Relaxed structures from a DFT study of interstitial H near the interface of amorphous Al2O3 on amorphous SiO2

They can include metastable forms and reference structures, such as a clean host or a free molecule. Learned potentials proposed many of the starting structures, and made any amorphous part.

A periodic cell (Al52HO148Si35, charge +1), relaxed in r2SCAN:
236
Lattice="11 0 0 0 11 0 0 0 24.3453" pbc="T T T"
Al 5.411 1.044 0.076
Al 2.498 2.844 0.051
O 0.932 2.034 0.216
O 3.805 8.97 0.167
O 3.015 6.122 0.303
Si 7.024 7.456 0.293
O 4.143 2.207 0.421
Si 8.758 5.169 0.387
Al 5.873 4.837 0.618
Al 10.492 2.888 0.818
O 2.278 10.786 0.754
Al 0.549 0.469 1.027
O 7.537 4.379 1.133
O 5.975 6.559 1.195
Al 9.813 7.751 1.223
O 8.068 8.321 1.241
O 9.766 1.363 1.335
O 1.728 8.21 1.484
O 9.49 6.034 1.581
Al 3.738 10.182 1.589
O 5.16 0.228 1.685
O 2.569 3.525 1.709
Al 2.338 6.531 1.836
Al 4.133 2.902 2.139
O 5.35 4.118 2.112
O 10.854 3.583 2.384
Al 8.564 1.239 2.623
O 10.479 8.502 2.601
O 1.146 5.602 2.745
O 0.52 10.875 2.703
Al 7.403 9.098 2.844
O 7.516 10.837 2.756
Al 10.284 5.194 2.943
Al 5.358 6.828 2.936
O 5.785 8.499 2.913
Al 1.206 9.227 2.908
O 7.107 2.276 3.004
Al 7.073 4.134 3.002
Al 1.508 3.741 3.102
Al 5.932 0.874 3.237
O 3.589 6.592 3.182
O 3.043 9.869 3.164
O 4.4 1.977 3.61
O 8.708 4.444 3.656
O 1.627 2.053 3.864
O 6.305 5.645 3.916
Al 0.288 0.959 4.09
O 9.537 1.352 4.073
O 8.364 8.364 4.091
O 10.187 6.251 4.322
Al 10.175 7.984 4.348
O 2.721 4.138 4.362
O 0.958 8.545 4.519
O 5.545 10.828 4.649
Al 3.846 10.3 4.673
Al 3.013 5.809 4.76
Al 3.112 2.377 4.956
Al 9.1 5.183 5.328
O 10.88 3.116 5.519
O 2.953 0.547 5.573
Al 9.347 2.298 5.554
O 3.546 8.817 5.611
O 0.221 10.906 5.552
O 4.382 5.719 5.805
Al 6.192 5.949 5.755
Al 7.87 8.205 5.81
O 7.982 6.379 6
Al 1.861 8.338 5.979
O 8.355 3.65 6.058
O 1.974 6.596 6.113
O 7.967 10.019 6.112
Al 6.503 0.027 6.205
O 6.085 7.737 6.151
O 9.827 8.321 6.188
O 6.569 1.684 6.517
Al 9.684 10.377 6.517
Al 1.605 0.15 6.634
O 3.489 2.981 6.645
O 10.291 5.43 6.694
O 9.41 1.167 6.871
Al 4.715 8.539 6.892
O 6.074 4.598 7.008
Al 10.973 3.882 7.06
Al 7.079 3.173 7.152
Al 4.311 4.545 7.248
O 5.588 10.015 7.254
O 1.694 9.504 7.365
Al 9.809 6.862 7.61
O 1.538 4.223 7.7
O 1.271 1.439 7.755
Al 1.832 5.935 7.824
O 10.158 10.414 8.246
Al 2.514 2.799 8.268
O 3.531 5.859 8.327
Al 10.505 1.272 8.398
O 10.12 3.078 8.411
O 0.451 6.937 8.441
O 8.764 8.085 8.519
O 3.995 8.752 8.527
O 8.708 5.652 8.731
O 4.229 3.573 8.949
O 7.329 3.269 8.952
Al 2.428 9.386 9.027
Al 5.713 9.601 8.997
Al 8.944 9.664 9.275
O 7.331 10.361 9.338
Al 8.96 4.01 9.363
Al 7.733 6.959 9.386
O 6.213 7.887 9.582
O 5.062 0.114 9.716
Al 5.795 3.614 9.834
O 1.911 2.721 9.962
O 2.432 10.863 9.976
Al 3.687 5.325 10.128
O 10.831 1.007 10.226
O 1.745 5.442 10.18
Al 0.673 6.866 10.221
O 1.879 8.204 10.294
O 5.585 5.26 10.377
Al 6.671 0.628 10.523
Al 1.58 1.231 10.842
O 8.29 1.219 10.939
O 9.768 4.13 10.908
O 9.505 9.85 10.892
O 5.901 2.391 11.121
O 7.763 6.699 11.117
O 3.987 6.861 11.094
O 10.299 7.229 11.146
Al 4.026 10.827 11.11
Al 5.839 6.946 11.178
Si 9.639 0.399 11.25
Al 1.495 3.948 11.288
Si 2.924 7.977 11.604
O 3.307 4.143 11.694
O 3.678 9.318 11.864
O 5.805 10.903 11.948
O 3.084 0.972 12.084
Si 9.041 7.051 12.117
O 0.935 2.354 12.227
O 7.584 3.966 12.255
Si 9.165 4.276 12.407
Si 6.424 2.948 12.614
O 0.884 4.948 12.616
O 5.988 7.782 12.714
O 10.162 0.619 12.766
O 1.994 7.371 12.754
O 9.252 5.748 13.047
O 8.569 8.244 13.095
Si 10.778 2.006 13.35
O 5.299 3.857 13.344
Si 3.694 4.02 13.289
O 9.727 3.199 13.444
Si 6.089 0.225 13.509
O 6.85 1.673 13.524
Si 1.635 5.988 13.556
Si 3.241 1.099 13.716
Si 7.067 8.39 13.729
O 3.108 2.682 14.026
O 3.056 5.306 14.053
O 6.879 9.98 14.124
O 4.651 0.483 14.202
O 2.133 0.203 14.472
O 0.68 6.47 14.752
O 0.165 1.752 14.897
O 7.01 7.599 15.144
Si 1.077 0.638 15.616
Si 0.001 6.516 16.189
O 0.255 10.387 16.187
O 9.805 5.429 16.368
O 10.414 7.983 16.555
Si 6.869 7.771 16.728
O 1.872 1.291 16.85
O 7.175 9.35 17.079
O 5.384 7.297 17.183
O 1.163 6.203 17.256
Si 10.731 9.366 17.319
O 7.772 6.662 17.49
O 8.146 1.139 17.551
Si 8.81 5.447 17.65
O 8.136 3.953 17.825
O 1.661 3.68 17.852
Si 7.944 10.514 17.934
O 3.187 8.265 17.984
O 9.445 9.956 18.084
Si 1.919 2.138 18.196
O 3.451 5.629 18.237
Si 1.882 5.215 18.274
Si 4.237 7.055 18.251
Si 8.085 2.478 18.529
O 0.788 9.145 18.533
O 3.375 1.968 18.895
O 9.707 5.919 18.929
Si 2.284 9.031 19.062
O 0.852 1.517 19.284
O 7.086 10.576 19.308
O 6.742 2.212 19.424
O 2.897 10.456 19.43
O 9.285 2.518 19.647
O 1.169 5.395 19.738
O 4.762 7.18 19.804
Si 3.463 0.834 20.046
Si 6.499 0.793 20.19
Si 10.66 5.758 20.21
O 2.383 8.116 20.445
O 4.949 0.628 20.527
Si 0.9 1.323 20.901
Si 9.631 3.129 21.115
O 9.9 4.696 21.135
Si 3.792 7.467 21.053
O 10.769 7.025 21.213
O 2.485 1.273 21.289
O 0.261 10.954 21.503
O 7.216 0.66 21.612
O 0.036 2.479 21.603
H 1.804 8.469 21.808
O 4.37 8.687 21.929
O 3.399 6.236 21.984
O 8.423 2.874 22.156
O 9.714 9.102 22.294
Si 10.74 7.875 22.545
O 1.356 8.461 22.721
Si 10.303 10.534 22.741
Si 7.902 1.485 22.794
O 9.218 0.609 23.16
O 2.538 4.01 23.152
Si 3.476 5.304 23.326
Si 4.912 9.254 23.318
O 5.08 10.821 23.28
O 5.033 4.853 23.504
O 6.285 8.454 23.659
O 7.925 6.309 23.872
O 10.505 7.356 24.025
O 6.966 1.718 24.074
O 0.136 10.21 24.144
O 9.791 4.118 24.162
Al 1.892 9.194 24.327

A periodic cell (Al52HO148Si35, net moment 1 μB), relaxed in r2SCAN:
236
Lattice="11 0 0 0 11 0 0 0 24.3453" pbc="T T T"
Al 5.435 1.008 0.104
Al 2.534 2.827 0.067
O 0.964 2.026 0.225
O 3.073 6.069 0.342
Si 7.033 7.455 0.265
O 3.888 8.938 0.253
O 4.185 2.197 0.436
Si 8.79 5.185 0.385
Al 5.905 4.846 0.606
Al 10.523 2.889 0.812
O 2.309 10.761 0.8
Al 0.584 0.445 0.997
O 7.568 4.372 1.133
O 5.991 6.567 1.196
Al 9.832 7.748 1.19
O 8.07 8.323 1.224
O 9.771 1.37 1.304
O 1.771 8.202 1.511
O 9.474 6.041 1.617
Al 3.763 10.151 1.621
O 5.173 0.217 1.723
O 2.596 3.49 1.735
Al 2.36 6.53 1.836
Al 4.173 2.897 2.143
O 5.381 4.124 2.109
O 10.876 3.575 2.39
Al 8.578 1.238 2.594
O 10.488 8.493 2.586
O 0.52 10.868 2.687
O 1.174 5.592 2.763
Al 7.423 9.089 2.824
O 7.538 10.832 2.767
Al 10.305 5.191 2.943
Al 5.376 6.824 2.927
O 5.807 8.495 2.947
Al 1.22 9.222 2.89
O 7.126 2.272 3.014
Al 7.099 4.133 2.986
Al 1.527 3.732 3.112
Al 5.957 0.869 3.248
O 3.611 6.588 3.193
O 3.054 9.873 3.198
O 4.427 1.988 3.632
O 8.728 4.43 3.67
O 1.637 2.045 3.898
O 6.324 5.644 3.92
Al 0.3 0.942 4.066
O 9.556 1.358 4.054
O 8.382 8.37 4.09
O 10.204 6.248 4.328
Al 10.186 7.981 4.327
O 2.734 4.133 4.383
O 0.959 8.553 4.513
Al 3.866 10.304 4.689
O 5.564 10.835 4.668
Al 3.026 5.808 4.751
Al 3.132 2.377 4.962
Al 9.117 5.181 5.327
Al 9.361 2.318 5.523
O 10.875 3.167 5.506
O 0.235 10.908 5.546
O 2.981 0.551 5.599
O 3.556 8.819 5.625
Al 6.204 5.948 5.749
O 4.389 5.726 5.812
Al 7.88 8.207 5.8
O 7.996 6.381 6.001
Al 1.866 8.345 5.967
O 8.358 3.651 6.066
O 1.98 6.603 6.109
O 7.975 10.021 6.121
Al 6.511 0.027 6.219
O 6.1 7.734 6.165
O 9.836 8.324 6.189
Al 9.694 10.386 6.501
Al 1.615 0.155 6.63
O 6.564 1.677 6.567
O 3.5 2.988 6.66
O 10.296 5.443 6.708
O 9.429 1.182 6.844
Al 4.724 8.53 6.898
O 6.081 4.604 7.016
Al 10.974 3.895 7.06
Al 7.086 3.177 7.158
Al 4.319 4.557 7.25
O 5.595 10.007 7.261
O 1.696 9.506 7.365
Al 9.813 6.882 7.602
O 1.54 4.232 7.704
O 1.274 1.446 7.75
Al 1.833 5.946 7.81
O 10.153 10.429 8.236
Al 2.517 2.808 8.262
O 3.529 5.87 8.33
Al 10.507 1.282 8.381
O 10.124 3.084 8.411
O 0.457 6.945 8.447
O 8.769 8.093 8.527
O 3.999 8.749 8.535
O 8.71 5.662 8.739
O 7.337 3.28 8.961
O 4.234 3.594 8.961
Al 2.429 9.379 9.025
Al 5.714 9.601 9
Al 8.944 9.675 9.265
O 7.331 10.367 9.338
Al 8.967 4.021 9.361
Al 7.74 6.967 9.395
O 6.219 7.894 9.597
O 5.061 0.112 9.719
Al 5.804 3.624 9.838
O 1.921 2.721 9.957
O 2.431 10.855 9.977
Al 3.692 5.327 10.126
O 10.834 1.012 10.215
O 1.75 5.442 10.191
Al 0.675 6.863 10.226
O 1.881 8.203 10.303
O 5.595 5.269 10.386
Al 6.672 0.631 10.522
Al 1.584 1.23 10.832
O 8.293 1.22 10.936
O 9.776 4.137 10.905
O 9.509 9.853 10.882
O 5.908 2.391 11.118
O 7.77 6.707 11.127
O 3.991 6.862 11.102
Al 4.027 10.82 11.112
Si 9.645 0.402 11.24
Al 5.844 6.95 11.19
O 10.308 7.232 11.162
Al 1.509 3.945 11.288
Si 2.923 7.973 11.615
O 3.321 4.138 11.691
O 3.675 9.316 11.877
O 5.811 10.897 11.948
O 3.096 0.98 12.072
Si 9.046 7.053 12.131
O 0.942 2.35 12.217
O 7.592 3.964 12.249
Si 9.173 4.276 12.404
Si 6.435 2.943 12.612
O 0.9 4.934 12.622
O 5.992 7.776 12.73
O 10.17 0.617 12.755
O 1.993 7.363 12.765
O 9.258 5.744 13.051
O 8.568 8.237 13.117
Si 10.787 2.003 13.341
O 5.312 3.85 13.344
Si 3.707 4.017 13.286
O 9.732 3.192 13.433
Si 6.095 0.221 13.509
O 6.862 1.667 13.518
Si 1.646 5.974 13.567
Si 3.246 1.1 13.707
Si 7.065 8.383 13.757
O 3.114 2.683 14.019
O 3.08 5.307 14.046
O 6.882 9.979 14.13
O 4.656 0.489 14.196
O 2.134 0.199 14.441
O 0.695 6.417 14.772
O 0.177 1.751 14.883
O 6.992 7.605 15.173
Si 1.067 0.609 15.59
O 0.227 10.341 16.082
Si 0.004 6.478 16.209
O 9.825 5.376 16.401
O 10.381 7.948 16.492
O 1.842 1.228 16.846
Si 6.867 7.752 16.768
O 7.153 9.338 17.12
O 5.405 7.254 17.244
Si 10.723 9.334 17.243
O 1.161 6.21 17.29
O 7.798 6.64 17.485
O 8.121 1.131 17.55
O 1.775 3.671 17.722
Si 8.842 5.439 17.698
O 8.181 3.938 17.912
O 3.235 8.32 17.937
Si 7.954 10.505 17.946
O 9.459 9.956 18.012
Si 1.949 2.138 18.153
Si 1.897 5.184 18.272
O 3.443 5.66 18.28
Si 4.234 7.089 18.311
O 0.788 9.107 18.423
Si 8.072 2.443 18.57
O 3.407 1.907 18.826
O 9.746 5.982 18.936
Si 2.256 8.987 19.031
O 0.864 1.621 19.27
O 6.695 2.185 19.418
O 2.777 10.443 19.446
O 7.181 10.569 19.365
O 9.236 2.376 19.72
O 1.129 5.195 19.711
O 4.721 7.227 19.864
Si 3.449 0.789 20
Si 6.483 0.766 20.198
Si 10.669 5.692 20.232
O 2.31 8.013 20.325
O 4.932 0.495 20.439
Si 0.927 1.383 20.885
O 9.762 4.647 21.049
Si 9.612 3.075 21.147
Si 3.657 7.49 21.08
O 2.522 1.337 21.242
O 10.899 6.853 21.297
O 0.29 0.016 21.47
O 0.071 2.534 21.609
O 7.105 0.706 21.66
O 3.392 6.199 21.985
O 4.285 8.69 21.962
O 9.929 9.003 22.207
O 8.475 2.798 22.256
Si 10.979 7.796 22.582
H 2.555 10.475 22.719
Si 10.376 10.457 22.688
Si 7.919 1.399 22.84
O 1.492 8.281 22.885
O 9.186 0.436 23.098
O 2.563 3.987 23.171
Si 3.496 5.291 23.326
Si 4.899 9.23 23.325
O 5.08 10.801 23.302
O 5.059 4.834 23.498
O 6.295 8.432 23.611
O 7.904 6.279 23.869
O 10.436 7.262 24.007
O 0.166 10.216 24.127
O 7.026 1.621 24.158
O 9.84 4.142 24.177
Al 1.965 9.16 24.293

A periodic cell (Al52HO148Si35, charge +1), relaxed in HSE06:
236
Lattice="11 0 0 0 11 0 0 0 24.3453" pbc="T T T"
Al 2.458 2.79 0.048
Al 2.124 8.899 0.011
O 0.913 1.984 0.26
Si 7.051 7.362 0.276
O 3.955 9.029 0.282
Si 8.868 5.189 0.421
O 3.11 6.158 0.397
Al 5.988 4.748 0.608
O 2.108 10.579 0.683
Al 10.483 2.864 0.808
Al 0.436 0.375 0.924
O 7.658 4.354 1.181
O 6.037 6.472 1.228
Al 9.826 7.808 1.167
O 8.041 8.303 1.204
O 9.654 1.402 1.273
O 4.947 0.546 1.643
O 9.561 6.071 1.629
O 1.793 8.121 1.594
Al 3.646 10.337 1.553
O 2.778 3.224 1.741
Al 2.406 6.497 1.918
O 5.456 4.037 2.107
O 10.922 3.54 2.372
Al 8.529 1.228 2.595
O 10.487 8.553 2.567
O 0.525 10.931 2.666
O 7.421 10.853 2.661
O 1.281 5.473 2.832
Al 7.402 9.103 2.8
Al 4.101 3.387 2.871
Al 5.436 6.797 2.936
O 5.816 8.464 2.94
Al 1.206 9.264 2.872
Al 7.181 4.118 3.005
Al 10.355 5.17 2.958
O 7.14 2.28 3.086
Al 1.552 3.622 3.054
O 3.043 9.96 3.148
Al 5.895 0.938 3.222
O 3.674 6.546 3.217
O 8.798 4.424 3.666
O 4.504 2.027 3.865
O 6.331 5.578 3.93
O 9.545 1.344 4.035
O 1.648 2.069 4.028
Al 0.287 0.946 4.077
O 8.383 8.396 4.056
O 3.015 4.085 4.155
O 10.247 6.264 4.309
Al 10.184 7.999 4.308
O 0.976 8.554 4.487
O 5.551 10.81 4.612
Al 3.874 10.238 4.67
Al 3.05 5.796 4.76
Al 3.157 2.213 5.094
Al 9.153 5.184 5.323
Al 9.333 2.341 5.486
O 10.821 3.244 5.462
O 0.229 10.893 5.53
O 2.983 0.456 5.64
O 3.554 8.753 5.586
O 4.394 5.688 5.817
Al 6.223 5.92 5.764
Al 7.883 8.204 5.774
O 8.325 3.661 6.036
O 8.005 6.38 5.954
Al 1.858 8.299 5.953
O 1.975 6.547 6.088
O 7.957 10.024 6.083
Al 6.489 0.02 6.184
O 6.101 7.707 6.153
O 9.824 8.337 6.158
O 6.551 1.666 6.544
Al 9.667 10.397 6.471
Al 1.581 0.097 6.653
O 3.451 2.999 6.662
O 10.288 5.459 6.714
O 9.433 1.198 6.796
Al 4.723 8.506 6.88
O 6.075 4.587 7.021
Al 7.08 3.158 7.15
Al 10.94 3.897 7.054
O 5.575 9.994 7.223
Al 4.319 4.55 7.28
O 1.69 9.452 7.356
Al 9.797 6.881 7.619
O 1.258 1.437 7.72
O 1.509 4.215 7.692
Al 1.812 5.921 7.851
O 10.123 10.442 8.199
Al 2.486 2.805 8.275
O 3.517 5.855 8.326
Al 10.487 1.284 8.361
O 10.09 3.082 8.388
O 0.443 6.942 8.451
O 8.746 8.099 8.5
O 3.997 8.732 8.505
O 8.693 5.676 8.734
O 7.326 3.282 8.945
O 4.228 3.576 8.941
Al 2.435 9.356 9.025
Al 5.699 9.597 8.979
Al 8.918 9.685 9.234
O 7.308 10.374 9.299
Al 8.945 4.029 9.353
Al 7.73 6.982 9.402
O 6.21 7.903 9.601
O 5.043 0.098 9.701
Al 5.797 3.628 9.829
O 1.904 2.707 9.952
O 2.416 10.845 9.952
Al 3.687 5.33 10.136
O 10.819 1.002 10.184
O 1.738 5.435 10.153
Al 0.661 6.859 10.24
O 1.883 8.185 10.294
O 5.582 5.272 10.366
Al 6.652 0.625 10.504
Al 1.564 1.213 10.827
O 9.489 9.849 10.843
O 8.277 1.207 10.894
O 9.763 4.143 10.885
O 5.896 2.389 11.096
O 7.757 6.718 11.128
O 3.989 6.856 11.107
Al 4.017 10.819 11.102
Si 9.626 0.394 11.206
Al 5.842 6.955 11.205
O 10.288 7.234 11.162
Al 1.499 3.936 11.279
Si 2.92 7.967 11.61
O 3.309 4.141 11.667
O 3.677 9.307 11.848
O 5.788 10.91 11.929
O 3.056 0.95 12.067
Si 9.032 7.053 12.139
O 0.92 2.344 12.197
O 7.58 3.957 12.212
Si 9.158 4.27 12.383
Si 6.423 2.945 12.589
O 0.897 4.946 12.59
O 10.153 0.606 12.714
O 1.984 7.362 12.751
O 5.994 7.754 12.762
O 9.243 5.732 13.037
O 8.555 8.221 13.14
Si 10.76 1.987 13.316
O 5.302 3.858 13.312
Si 3.7 4.016 13.264
O 9.715 3.181 13.403
Si 6.078 0.231 13.49
O 6.842 1.675 13.497
Si 1.642 5.972 13.551
Si 3.227 1.094 13.7
Si 7.055 8.395 13.781
O 3.108 2.68 13.984
O 3.072 5.302 14.022
O 6.88 10 14.098
O 4.641 0.488 14.175
O 2.127 0.208 14.464
O 0.695 6.413 14.752
O 0.131 1.714 14.853
O 6.975 7.711 15.242
Si 1.04 0.613 15.593
O 0.245 10.338 16.127
Si 0.014 6.493 16.191
O 9.834 5.402 16.396
O 10.376 7.957 16.453
O 1.778 1.29 16.835
Si 6.866 7.819 16.84
O 1.182 6.228 17.261
O 5.423 7.272 17.313
Si 10.713 9.312 17.254
O 7.12 9.392 17.287
O 7.819 6.695 17.499
O 8.189 1.155 17.57
Si 8.859 5.491 17.692
O 1.717 3.7 17.761
O 8.215 3.988 17.892
O 3.244 8.309 17.986
O 9.472 9.949 18.047
Si 7.993 10.56 18.048
Si 1.873 2.163 18.159
Si 1.889 5.217 18.276
O 3.444 5.662 18.309
Si 4.243 7.083 18.358
O 0.749 8.981 18.434
Si 8.044 2.501 18.533
O 3.327 1.917 18.83
O 9.765 6.039 18.927
Si 2.213 8.938 19.044
O 6.56 2.268 19.179
O 0.81 1.607 19.28
O 2.629 10.435 19.411
O 7.318 10.753 19.524
O 1.132 5.266 19.717
O 9.099 2.435 19.793
Si 3.369 0.743 19.934
O 4.722 7.217 19.921
Si 6.376 0.942 20.105
O 4.877 0.392 20.235
Si 10.672 5.76 20.23
O 2.313 8.004 20.366
Si 0.87 1.39 20.898
O 9.748 4.722 21.037
Si 3.659 7.5 21.118
O 2.486 1.262 21.242
Si 9.621 3.153 21.158
O 10.929 6.898 21.312
O 0.114 0.132 21.557
O 6.673 1.36 21.611
O 0.114 2.646 21.551
O 4.209 8.738 22.017
O 3.443 6.232 22.08
O 9.839 9.013 22.11
O 8.6 2.877 22.375
Si 10.927 7.886 22.56
Si 10.085 10.498 22.651
O 8.716 0.321 22.817
Si 7.731 1.589 22.777
H 3.608 1.565 22.859
O 1.421 8.425 22.898
O 2.423 4.1 23.313
Si 4.994 9.157 23.33
Si 3.476 5.306 23.405
O 5.49 10.642 23.351
O 6.244 8.161 23.538
O 4.982 4.697 23.606
O 3.81 1.754 23.796
O 7.936 6.206 23.888
O 10.409 7.326 23.986
O 6.881 1.882 24.131
O 10.685 10.307 24.145
O 9.935 4.185 24.206
Al 5.394 1.039 24.309

A periodic cell (Al52HO148Si35, net moment 1 μB), relaxed in HSE06:
236
Lattice="11 0 0 0 11 0 0 0 24.3453" pbc="T T T"
Al 2.326 8.511 0.041
Al 5.28 1.176 0.064
O 0.891 1.951 0.256
O 2.903 6.444 0.258
Si 7.076 7.417 0.273
O 4.117 8.864 0.337
Si 8.816 5.167 0.46
O 2.225 10.367 0.59
Al 5.903 4.814 0.679
Al 0.685 0.249 0.775
Al 10.427 2.807 0.838
O 9.416 1.494 1.218
O 7.569 4.38 1.208
O 6.011 6.565 1.196
Al 9.812 7.775 1.231
O 8.05 8.315 1.257
Al 3.697 10.16 1.571
O 4.963 0.373 1.694
O 2.736 3.316 1.668
O 9.518 6.046 1.663
O 1.839 8.098 1.706
Al 2.395 6.461 1.963
Al 4.328 2.95 2.283
O 5.365 4.327 2.277
O 10.929 3.491 2.389
O 0.532 10.919 2.54
Al 8.452 1.274 2.595
O 10.494 8.541 2.599
O 7.403 10.854 2.748
O 1.23 5.458 2.761
Al 7.382 9.099 2.849
Al 1.206 9.265 2.892
Al 10.36 5.125 2.958
Al 5.436 6.759 2.963
O 5.801 8.444 3.004
O 7.047 2.312 3.103
Al 1.59 3.621 3.064
Al 7.135 4.163 3.066
O 3.667 6.502 3.235
O 3.018 9.958 3.175
Al 5.878 0.888 3.25
O 8.791 4.392 3.689
O 4.449 2.019 3.759
O 1.649 2.003 3.921
Al 0.27 0.939 3.964
O 9.526 1.351 4.008
O 6.435 5.672 4.008
O 8.387 8.392 4.089
O 2.786 4.079 4.342
O 10.24 6.248 4.305
Al 10.192 7.987 4.327
O 0.968 8.567 4.513
Al 3.842 10.31 4.684
O 5.534 10.83 4.668
Al 3.068 5.74 4.793
Al 3.132 2.352 5.01
Al 9.158 5.19 5.332
Al 9.359 2.349 5.463
O 10.852 3.23 5.461
O 0.221 10.918 5.472
O 2.979 0.54 5.628
O 3.565 8.81 5.601
O 4.431 5.69 5.837
Al 6.252 5.949 5.817
Al 7.9 8.225 5.807
O 8.055 6.404 6.048
Al 1.881 8.326 5.955
O 8.351 3.666 6.058
O 2.009 6.581 6.105
O 7.965 10.042 6.102
Al 6.495 0.04 6.211
O 6.127 7.726 6.208
O 9.837 8.35 6.172
Al 9.684 10.418 6.451
Al 1.575 0.149 6.598
O 6.563 1.68 6.59
O 3.495 2.994 6.687
O 10.318 5.453 6.714
O 9.446 1.213 6.787
Al 4.734 8.542 6.879
Al 10.964 3.89 7.045
O 6.106 4.609 7.072
Al 7.106 3.171 7.171
Al 4.339 4.548 7.29
O 1.691 9.502 7.341
O 5.595 10.013 7.257
Al 9.785 6.876 7.596
O 1.254 1.449 7.719
O 1.524 4.224 7.7
Al 1.82 5.935 7.82
O 10.126 10.456 8.189
Al 10.494 1.292 8.348
Al 2.5 2.809 8.258
O 3.516 5.857 8.336
O 10.109 3.089 8.394
O 0.446 6.942 8.448
O 8.752 8.101 8.507
O 3.999 8.742 8.509
O 8.712 5.679 8.752
O 7.353 3.283 8.971
O 4.247 3.602 8.979
Al 2.431 9.374 9.005
Al 5.71 9.595 8.995
Al 8.932 9.69 9.225
O 7.32 10.371 9.325
Al 8.97 4.034 9.358
Al 7.742 6.986 9.411
O 6.219 7.904 9.622
O 5.054 0.097 9.719
Al 5.821 3.636 9.845
O 1.923 2.713 9.948
O 2.424 10.845 9.962
Al 3.7 5.321 10.128
O 10.826 1.009 10.182
O 1.744 5.438 10.19
Al 0.669 6.863 10.226
O 1.889 8.194 10.288
O 5.605 5.277 10.394
Al 6.663 0.622 10.519
Al 1.573 1.221 10.813
O 9.514 9.847 10.835
O 8.286 1.2 10.923
O 9.77 4.142 10.9
O 5.914 2.39 11.112
O 7.776 6.724 11.139
O 3.998 6.855 11.107
Al 4.017 10.81 11.105
Si 9.643 0.391 11.206
Al 5.851 6.953 11.214
O 10.313 7.232 11.181
Al 1.516 3.94 11.286
Si 2.922 7.963 11.603
O 3.323 4.136 11.683
O 3.676 9.303 11.863
O 5.798 10.9 11.944
O 3.079 0.961 12.063
Si 9.05 7.053 12.147
O 0.933 2.341 12.193
O 7.588 3.96 12.247
Si 9.168 4.27 12.396
Si 6.434 2.939 12.606
O 0.913 4.92 12.627
O 10.175 0.6 12.716
O 1.994 7.351 12.751
O 6.006 7.744 12.779
O 9.259 5.733 13.05
O 8.57 8.219 13.152
Si 10.777 1.985 13.311
O 5.31 3.843 13.336
Si 3.708 4.01 13.276
O 9.726 3.174 13.41
Si 6.085 0.223 13.502
O 6.85 1.666 13.515
Si 1.659 5.965 13.563
Si 3.237 1.089 13.694
Si 7.069 8.387 13.793
O 3.112 2.673 13.995
O 3.092 5.299 14.038
O 6.885 9.991 14.116
O 4.646 0.482 14.186
O 2.126 0.19 14.43
O 0.725 6.41 14.778
O 0.15 1.721 14.85
O 6.997 7.703 15.256
Si 1.073 0.625 15.579
Si 0.032 6.513 16.209
O 0.265 10.38 16.162
O 9.845 5.433 16.43
O 10.4 7.986 16.441
O 1.877 1.326 16.768
Si 6.866 7.815 16.854
O 1.18 6.253 17.303
O 5.423 7.238 17.302
Si 10.712 9.336 17.26
O 7.095 9.393 17.296
O 7.833 6.715 17.535
O 8.188 1.16 17.552
O 1.669 3.713 17.735
Si 8.873 5.508 17.73
O 8.229 3.999 17.893
O 3.198 8.227 17.92
O 9.451 9.948 18.035
Si 7.976 10.571 18.044
Si 1.874 2.175 18.114
Si 1.87 5.21 18.298
O 3.439 5.624 18.335
Si 4.232 7.051 18.34
O 0.736 9.004 18.45
Si 8.042 2.506 18.52
O 3.303 1.992 18.854
O 9.761 6.037 18.984
Si 2.233 8.954 18.977
O 6.541 2.286 19.125
O 0.78 1.547 19.161
O 2.733 10.457 19.166
O 7.295 10.78 19.513
O 1.118 5.237 19.738
O 9.081 2.418 19.787
Si 3.361 0.738 19.871
O 4.716 7.258 19.89
Si 6.361 0.983 20.089
O 4.865 0.427 20.224
Si 10.662 5.718 20.292
O 2.346 8.127 20.364
Si 0.805 1.33 20.781
O 9.706 4.673 21.064
Si 3.677 7.565 21.104
O 2.396 1.101 21.163
Si 9.643 3.093 21.164
O 10.902 0.152 21.381
O 0.189 2.66 21.432
O 10.97 6.805 21.409
O 6.669 1.456 21.567
O 3.417 6.26 22.004
O 4.282 8.733 22.047
O 9.89 8.948 22.082
O 8.741 2.682 22.424
Si 10.976 7.864 22.612
Si 10.002 10.471 22.567
O 8.536 0.115 22.735
Si 7.703 1.496 22.785
H 3.431 1.349 22.873
O 1.478 8.375 22.919
O 2.298 4.23 23.33
Si 3.362 5.421 23.382
Si 5.063 9.216 23.355
O 5.329 10.755 23.396
O 6.397 8.311 23.51
O 3.662 1.759 23.726
O 4.835 4.82 23.715
O 7.952 6.235 23.909
O 10.682 10.439 24.015
O 6.851 1.847 24.102
O 10.453 7.375 24.058
Al 2.378 2.853 24.326
O 9.889 4.168 24.252
